Relaxed point defects in MgB2C2 (I4/mcm)

Each is one defect in a periodic cell, named by the atoms that it adds and removes. Nearby atoms may have rearranged, and its site needn't be the most stable one. Unless it was free, the lattice is the bulk crystal's, which may come from another functional.

Mg in place of one B atom (B31C32Mg17, charge -1), loosely relaxed in r2SCAN:
80
Lattice="5.2652 5.2652 -6.5756 5.2652 5.2652 6.5756 5.2652 -5.2652 -6.5756" pbc="T T T"
Mg 10.395 -0.026 -11.677
C 9.786 1.863 -10.082
B 11.354 1.962 -10.076
C 8.842 -0.767 -10.004
B 8.714 0.792 -10.006
Mg 10.611 0.136 -8.289
Mg 8.033 2.695 -8.289
Mg 7.585 -2.768 -8.036
C 7.084 -0.809 -7.256
B 8.54 -0.732 -6.804
B 7.16 0.644 -6.813
C 11.355 1.792 -6.795
B 11.228 3.343 -6.799
C 9.67 3.454 -6.772
C 12.278 4.403 -6.84
C 6.017 -3.81 -6.714
C 8.747 0.851 -6.69
B 9.798 1.908 -6.727
B 13.859 4.507 -6.736
C 6.033 1.647 -6.507
B 5.975 3.202 -6.443
B 8.621 4.445 -6.395
C 7.089 4.203 -6.212
Mg 5.987 -1.922 -5.91
Mg 10.32 0.017 -5.033
Mg 7.922 2.428 -5.023
Mg 13.247 2.723 -4.894
Mg 10.636 5.339 -4.887
Mg 5.085 0.412 -4.736
C 6.208 -1.719 -3.741
C 11.444 3.525 -3.603
B 4.615 -1.836 -3.5
C 9.738 1.817 -3.54
B 11.31 1.959 -3.474
B 9.875 3.385 -3.472
B 7.255 -0.658 -3.433
B 12.519 4.606 -3.39
C 12.421 6.193 -3.434
C 8.824 -0.807 -3.304
B 8.684 0.765 -3.319
C 7.107 0.91 -3.318
C 3.579 -0.757 -3.206
C 8.833 4.446 -3.174
B 7.258 4.598 -3.161
B 8.739 5.998 -3.152
C 7.16 6.188 -3.208
B 11.362 7.225 -3.151
B 3.391 0.814 -3.145
C 4.468 1.872 -3.113
B 6.051 1.987 -3.119
B 4.606 3.436 -3.139
C 9.793 7.08 -3.126
C 6.178 3.549 -2.995
Mg 10.545 0.027 -1.684
Mg 7.911 2.644 -1.66
Mg 7.91 7.798 -1.558
Mg 5.147 0.028 -1.534
Mg 10.387 4.964 -1.442
B 7.116 0.706 -0.152
C 8.681 0.79 -0.17
B 9.756 1.867 -0.153
C 9.348 3.385 -0.095
B 4.454 1.849 0.031
C 6.047 1.771 0.022
B 9.736 7.102 0.019
C 9.653 8.689 0.007
C 4.267 3.408 0.102
B 5.831 3.353 0.142
B 1.852 0.494 0.192
C 3.443 0.742 0.227
B 8.393 4.498 0.195
B 7.071 6 0.162
C 8.635 6.086 0.229
C 6.825 4.471 0.335
Mg 7.864 2.506 1.491
Mg 3.043 2.442 1.849
B 7.249 4.613 3.413
C 7.098 6.18 3.41
B 4.638 3.393 3.453
C 6.203 3.526 3.567

B in place of one Mg atom (B33C32Mg15, charge +1), relaxed in r2SCAN:
80
Lattice="5.2652 5.2652 -6.5756 5.2652 5.2652 6.5756 5.2652 -5.2652 -6.5756" pbc="T T T"
C 8.835 -0.805 -10.419
B 8.63 0.77 -9.995
B 11.24 1.911 -9.89
C 9.677 1.8 -9.69
Mg 7.979 2.69 -8.184
C 12.248 4.414 -6.904
B 13.787 4.467 -6.929
C 6.99 -0.824 -6.697
B 8.59 -0.728 -6.653
C 6.14 -3.49 -6.638
B 5.958 -1.936 -6.631
B 7.15 0.734 -6.558
C 8.727 0.838 -6.578
C 11.389 1.776 -6.553
B 11.223 3.337 -6.629
C 7.056 4.401 -6.643
B 8.621 4.516 -6.562
B 9.801 1.892 -6.492
B 6.001 3.364 -6.459
C 6.089 1.816 -6.395
C 9.677 3.452 -6.431
B 14.457 4.663 -5.332
Mg 7.841 -2.672 -4.931
Mg 5.28 -0.076 -4.918
Mg 10.471 -0.055 -4.938
Mg 7.884 2.626 -4.895
Mg 10.398 5.25 -4.927
B 12.459 4.581 -3.535
C 12.339 6.122 -3.46
C 8.76 -0.831 -3.393
B 7.18 -0.698 -3.385
C 7.039 0.878 -3.359
C 6.12 -1.778 -3.327
C 3.503 -0.818 -3.315
B 3.363 0.749 -3.289
B 8.622 0.744 -3.277
B 4.592 3.379 -3.282
C 11.441 3.488 -3.279
C 8.769 4.433 -3.325
B 7.173 4.589 -3.303
B 8.639 6.006 -3.276
C 7.079 6.146 -3.302
B 4.554 -1.902 -3.22
B 11.253 1.919 -3.241
B 9.837 3.371 -3.217
B 11.275 7.189 -3.22
C 4.391 1.844 -3.08
C 9.689 1.808 -3.102
B 5.984 1.96 -3.132
C 6.127 3.52 -3.055
C 9.711 7.058 -3.131
Mg 5.285 0.054 -1.672
Mg 7.898 2.799 -1.661
Mg 5.384 5.365 -1.71
Mg 7.802 7.792 -1.735
Mg 2.604 2.522 -1.557
Mg 10.534 5.302 -1.63
B 1.919 0.688 0.024
B 7.169 0.674 0.012
C 3.508 0.813 0.039
C 6.148 1.785 0.036
B 4.556 1.895 0.013
B 5.967 3.351 0.038
C 4.387 3.462 0.004
C 7.033 4.416 0.041
B 7.179 5.966 0.014
C 8.761 6.079 0.044
B 9.853 1.814 0.103
C 9.63 3.379 0.058
B 8.608 4.497 0.058
C 8.787 0.67 0.24
B 9.801 7.16 0.166
C 9.612 8.767 0.182
Mg 7.857 2.668 1.66
Mg 7.747 7.72 1.67
C 7.046 6.113 3.226
B 7.195 4.552 3.287
B 4.555 3.366 3.375
C 6.141 3.484 3.424
Mg 5.433 5.32 4.965

C in place of one B atom (B79C81Mg40, charge +1), loosely relaxed in r2SCAN:
200
Lattice="0 0 13.1511 -10.5304 -5.2652 6.5756 5.2652 -10.5304 6.5756" pbc="T T T"
Mg 0.002 -0.028 1.674
C 1.788 -4.418 3.282
C -0.841 -3.48 3.292
B 0.726 -3.352 3.287
B -0.715 -1.913 3.292
C 0.854 -1.784 3.288
Mg 0.004 -5.27 4.926
Mg -2.614 -2.639 4.933
C 3.498 -9.668 6.577
C 0.855 -8.749 6.575
B -4.557 -7.176 6.576
B 0.78 -7.182 6.576
C -0.799 -7.028 6.576
C 1.886 -6.152 6.576
C -3.467 -6.13 6.576
B -7.199 -5.957 6.576
B -1.888 -5.986 6.576
B -3.34 -4.561 6.576
B 1.953 -4.571 6.576
B -8.604 -4.443 6.577
C -7.045 -4.395 6.577
C -1.777 -4.421 6.576
C -4.399 -3.491 6.575
C 0.868 -3.514 6.575
B -5.959 -3.359 6.576
B -0.704 -3.365 6.576
B 0.741 -1.931 6.576
C -0.825 -1.796 6.576
Mg 0.007 -10.521 8.217
Mg -7.904 -7.898 8.223
Mg -2.63 -7.891 8.217
Mg 2.611 -7.9 8.249
Mg -5.253 -5.271 8.226
Mg 0.004 -5.27 8.225
Mg -2.615 -2.638 8.218
B -0.711 -12.438 9.847
C 0.856 -12.314 9.85
C -1.78 -11.377 9.861
C 3.488 -11.377 9.867
B -3.35 -11.25 9.87
B 1.92 -11.249 9.861
B -7.176 -9.806 9.855
B -1.906 -9.809 9.868
B 3.361 -9.808 9.867
C -3.474 -9.679 9.863
C 1.792 -9.681 9.868
C -6.108 -8.743 9.858
C -0.842 -8.746 9.873
B -4.536 -8.613 9.851
B 0.725 -8.619 9.873
B -5.981 -7.174 9.865
B -0.716 -7.178 9.868
C 0.853 -7.05 9.868
C -4.413 -7.047 9.855
C -7.044 -6.111 9.875
C -1.78 -6.113 9.863
B -8.612 -5.984 9.867
B -3.347 -5.984 9.861
B 1.916 -5.985 9.867
B -7.169 -4.545 9.877
B -1.905 -4.545 9.863
C -8.738 -4.415 9.866
C -3.472 -4.416 9.864
C 1.788 -4.418 9.871
C -6.104 -3.479 9.872
C -0.841 -3.48 9.86
B -4.535 -3.352 9.868
B 0.726 -3.352 9.865
B -0.715 -1.913 9.859
C 0.854 -1.784 9.864
Mg -2.553 -13.191 11.429
Mg -5.286 -10.454 11.43
Mg 0.011 -10.545 11.502
Mg -7.894 -7.889 11.505
Mg -2.632 -7.894 11.503
Mg 2.639 -7.903 11.51
Mg -10.522 -5.265 11.513
Mg -5.251 -5.256 11.511
Mg 0.005 -5.267 11.507
Mg -2.621 -2.63 11.508
Mg 0.001 -0.026 11.478
C -1.818 -9.736 13.15
B -5.977 -13.88 13.152
C -4.399 -13.888 13.152
B 0.742 -12.454 13.151
C -4.5 -12.405 13.151
C -5.982 -12.302 13.152
C -0.83 -12.331 13.151
C -3.504 -11.414 13.151
C 1.807 -11.393 13.151
B -1.913 -11.298 13.15
B 3.375 -11.259 13.151
B -7.065 -11.24 13.152
B -3.383 -9.822 13.15
B 1.913 -9.823 13.151
C -7.014 -9.679 13.151
C 3.483 -9.686 13.151
C 0.831 -8.771 13.15
C -4.413 -8.736 13.151
B -0.746 -8.66 13.15
B -5.973 -8.595 13.152
B -4.533 -7.162 13.151
B 0.704 -7.195 13.151
C -0.866 -7.088 13.152
C -6.098 -7.033 13.152
C -8.736 -6.116 13.152
C -3.473 -6.098 13.151
C 1.763 -6.114 13.151
B -7.17 -5.976 13.151
B -1.905 -5.998 13.151
B -8.614 -4.542 13.152
B -3.333 -4.532 13.151
B 1.908 -4.535 13.151
C -7.044 -4.407 13.151
C -1.755 -4.427 13.151
C -4.404 -3.469 13.151
C 0.872 -3.44 13.151
B -5.978 -3.34 13.151
B -0.7 -3.347 13.151
B 0.719 -1.862 13.151
C -0.848 -1.781 13.152
Mg 0.012 -10.546 14.801
Mg -7.894 -7.888 14.798
Mg -2.632 -7.893 14.8
Mg 2.638 -7.901 14.793
Mg -10.522 -5.266 14.789
Mg -5.25 -5.257 14.791
Mg 0.006 -5.268 14.796
Mg -2.622 -2.629 14.795
Mg -2.553 -13.191 14.874
Mg -5.284 -10.456 14.872
C -6.107 -14.009 16.432
B -4.538 -13.881 16.426
B -5.981 -12.441 16.425
C -4.413 -12.312 16.424
C -7.046 -11.375 16.438
C -1.779 -11.377 16.441
C 3.488 -11.377 16.434
B -3.35 -11.25 16.433
B 1.92 -11.249 16.441
B -7.176 -9.806 16.448
B -1.906 -9.809 16.435
B 3.361 -9.808 16.436
C -3.474 -9.68 16.441
C 1.792 -9.681 16.435
C -6.108 -8.743 16.445
C -0.842 -8.746 16.43
B 0.725 -8.619 16.43
B -5.981 -7.174 16.438
B -0.716 -7.178 16.435
C 0.852 -7.05 16.434
C -4.414 -7.047 16.447
C -7.044 -6.111 16.427
C -1.78 -6.113 16.438
B -8.612 -5.984 16.435
B -3.347 -5.984 16.442
B 1.916 -5.985 16.435
B -7.169 -4.545 16.426
B -1.905 -4.544 16.439
C -8.738 -4.415 16.438
C -3.472 -4.416 16.44
C -6.104 -3.479 16.431
B -4.535 -3.351 16.435
B -0.71 -12.438 16.455
C 0.856 -12.314 16.452
B -4.536 -8.613 16.452
Mg -2.635 -13.157 18.098
Mg -5.269 -10.531 18.1
Mg 0.006 -10.52 18.085
Mg -7.904 -7.899 18.08
Mg -2.629 -7.893 18.085
Mg 2.612 -7.901 18.054
Mg -5.253 -5.27 18.077
C -4.416 -14.009 19.726
B -5.985 -13.885 19.727
B -4.548 -12.438 19.727
B 0.729 -12.431 19.727
C -6.121 -12.317 19.727
C -0.841 -12.298 19.728
C -3.482 -11.37 19.727
C 1.797 -11.368 19.727
B -7.192 -11.255 19.726
B -1.91 -11.231 19.727
B 3.358 -11.245 19.727
B -3.361 -9.797 19.727
B 1.921 -9.808 19.728
C -7.058 -9.689 19.726
C -1.791 -9.657 19.728
C -4.436 -8.742 19.726
B -6.002 -8.617 19.727
B -0.711 -8.601 19.727
C -6.142 -7.042 19.727
C -8.781 -6.022 19.727
Mg -2.636 -13.156 21.355
Mg -5.269 -10.532 21.354
C -6.107 -14.009 23.024
B -4.539 -13.881 23.029
B -5.981 -12.441 23.029
C -4.413 -12.312 23.031
C -7.046 -11.375 23.013

One Mg vacancy (B80C80Mg39, charge -2), relaxed in r2SCAN:
199
Lattice="0 0 13.1511 -10.5304 -5.2652 6.5756 5.2652 -10.5304 6.5756" pbc="T T T"
C 1.786 -4.426 3.287
C -0.84 -3.479 3.273
B 0.732 -3.351 3.317
B -0.701 -1.9 3.29
C 0.867 -1.797 3.365
Mg -0.001 -0.001 4.755
Mg 0.002 -5.268 4.927
Mg -2.613 -2.605 4.916
C 3.468 -9.663 6.495
B -7.179 -5.996 6.543
C 0.839 -8.745 6.573
B -4.541 -7.176 6.584
B 0.725 -7.18 6.576
C -0.846 -7.049 6.582
C -3.476 -6.114 6.576
C 1.787 -6.114 6.572
B -1.909 -5.985 6.576
B -8.631 -4.565 6.57
B -3.355 -4.543 6.573
B 1.912 -4.545 6.57
C -7.052 -4.425 6.586
C -1.787 -4.418 6.571
C -4.421 -3.481 6.571
C 0.846 -3.481 6.578
B -5.992 -3.357 6.582
B -0.723 -3.353 6.579
B 0.718 -1.908 6.578
C -0.848 -1.787 6.594
Mg 0.039 -10.534 8.219
Mg 2.706 -7.969 8.218
Mg -2.632 -7.897 8.224
Mg -7.971 -7.825 8.217
Mg -5.304 -5.264 8.219
Mg 0.013 -5.272 8.218
Mg -2.626 -2.627 8.217
Mg 0 -0.001 8.219
C 1.787 -9.69 9.847
C -7.052 -6.106 9.849
C 0.848 -1.787 9.837
B -0.727 -12.443 9.859
C 0.838 -12.315 9.865
C -1.791 -11.379 9.863
C 3.468 -11.398 9.94
B -3.358 -11.252 9.865
B 1.914 -11.262 9.892
B -7.179 -9.806 9.861
B -1.91 -9.811 9.864
B 3.366 -9.83 9.866
C -3.48 -9.681 9.868
C -6.114 -8.743 9.866
C -0.845 -8.747 9.868
B -4.546 -8.618 9.867
B 0.727 -8.623 9.855
B -5.992 -7.173 9.856
B -0.719 -7.179 9.868
C 0.848 -7.053 9.865
C -4.42 -7.049 9.866
C -1.786 -6.115 9.866
B -8.631 -5.966 9.865
B -3.355 -5.985 9.863
B 1.914 -5.99 9.861
B -7.179 -4.534 9.893
B -1.908 -4.544 9.863
C -8.733 -4.398 9.941
C -3.475 -4.417 9.863
C 1.784 -4.419 9.856
C -6.103 -3.48 9.866
C -0.845 -3.48 9.853
B -4.539 -3.353 9.858
B 0.723 -3.353 9.852
B -0.717 -1.908 9.855
Mg -2.66 -13.186 11.52
Mg -5.273 -10.526 11.509
Mg -0.005 -10.533 11.504
Mg -7.926 -7.878 11.491
Mg -2.633 -7.899 11.51
Mg 2.66 -7.919 11.493
Mg -5.262 -5.262 11.504
Mg 0.008 -5.268 11.507
Mg -2.605 -2.611 11.518
C -4.399 -13.999 13.071
B -5.966 -13.895 13.145
B -4.534 -12.445 13.12
B 0.721 -12.443 13.146
C -0.848 -12.317 13.148
C -7.051 -9.685 13.146
C 0.846 -8.744 13.147
B -5.988 -8.62 13.149
B 0.723 -7.176 13.149
C -6.112 -7.051 13.149
C 1.785 -6.111 13.148
C -4.418 -3.478 13.146
B -5.986 -3.353 13.146
B -0.732 -3.351 13.116
B 0.701 -1.9 13.142
C -0.867 -1.797 13.067
C -6.105 -12.316 13.164
C -3.48 -11.37 13.153
C 1.785 -11.378 13.156
B -7.173 -11.257 13.157
B -1.914 -11.255 13.154
B 3.358 -11.248 13.155
B -3.355 -9.807 13.161
B 1.911 -9.809 13.156
C -1.785 -9.684 13.159
C 3.477 -9.682 13.171
C -4.418 -8.742 13.152
B -0.721 -8.621 13.152
B -4.545 -7.175 13.152
C -0.848 -7.054 13.152
C -8.743 -6.114 13.172
C -3.481 -6.112 13.159
B -7.177 -5.987 13.156
B -1.91 -5.989 13.16
B -8.624 -4.548 13.155
B -3.352 -4.54 13.153
B 1.908 -4.539 13.156
C -7.051 -4.418 13.155
C -1.786 -4.426 13.15
C 0.84 -3.48 13.158
Mg -2.706 -13.236 14.795
Mg -5.268 -10.569 14.795
Mg -0.006 -10.545 14.795
Mg -7.904 -7.89 14.793
Mg -2.633 -7.897 14.799
Mg 2.638 -7.904 14.794
Mg -5.259 -5.253 14.795
Mg 0.003 -5.228 14.794
Mg -2.56 -2.56 14.793
B -4.564 -13.895 16.446
B -0.725 -12.445 16.438
C -4.426 -12.316 16.43
C 0.845 -12.314 16.433
C -7.051 -11.37 16.438
C -1.789 -11.379 16.44
C 3.478 -11.38 16.415
B -3.358 -11.257 16.433
B 1.912 -11.253 16.429
B -7.177 -9.805 16.432
B -1.913 -9.812 16.442
B 3.358 -9.814 16.432
C -3.481 -9.684 16.443
C 1.786 -9.685 16.43
C -6.113 -8.741 16.44
C -0.849 -8.746 16.442
B -4.545 -8.619 16.439
B 0.722 -8.622 16.44
B -5.988 -7.174 16.44
B -0.721 -7.176 16.439
C 0.847 -7.055 16.438
C -4.417 -7.049 16.442
C -7.052 -6.111 16.43
C -1.785 -6.111 16.442
B -8.624 -5.982 16.431
B -3.353 -5.983 16.442
B 1.912 -5.991 16.433
B -7.177 -4.543 16.43
B -1.907 -4.539 16.431
C -8.743 -4.416 16.416
C -3.477 -4.416 16.44
C -6.11 -3.482 16.434
B -4.54 -3.351 16.438
C -6.132 -13.999 16.522
B -5.997 -12.445 16.472
Mg -2.653 -13.191 18.069
Mg -5.268 -10.526 18.08
Mg -0.004 -10.537 18.084
Mg -7.92 -7.871 18.094
Mg -2.633 -7.899 18.086
Mg 2.654 -7.926 18.095
Mg -5.262 -5.257 18.084
Mg 5.264 -10.529 18.255
C -8.733 -6.132 19.646
C -4.418 -14.009 19.748
B -5.983 -13.888 19.731
B -4.543 -12.443 19.733
B 0.727 -12.439 19.732
C -6.112 -12.315 19.733
C -0.845 -12.315 19.722
C -3.478 -11.378 19.727
C 1.787 -11.371 19.739
B -7.177 -11.251 19.722
B -1.91 -11.253 19.726
B 3.365 -11.231 19.72
B -3.356 -9.811 19.729
B 1.914 -9.8 19.695
C -7.053 -9.682 19.723
C -1.789 -9.682 19.728
C -4.42 -8.747 19.734
B -5.991 -8.616 19.729
B -0.724 -8.62 19.735
C -6.104 -7.051 19.726
Mg -2.639 -13.168 21.37
Mg -5.279 -10.526 21.371
C -6.114 -14.009 22.995
B -4.548 -13.889 23.009
B -5.989 -12.443 23.007
C -4.42 -12.316 23.008
C -7.05 -11.377 23.009
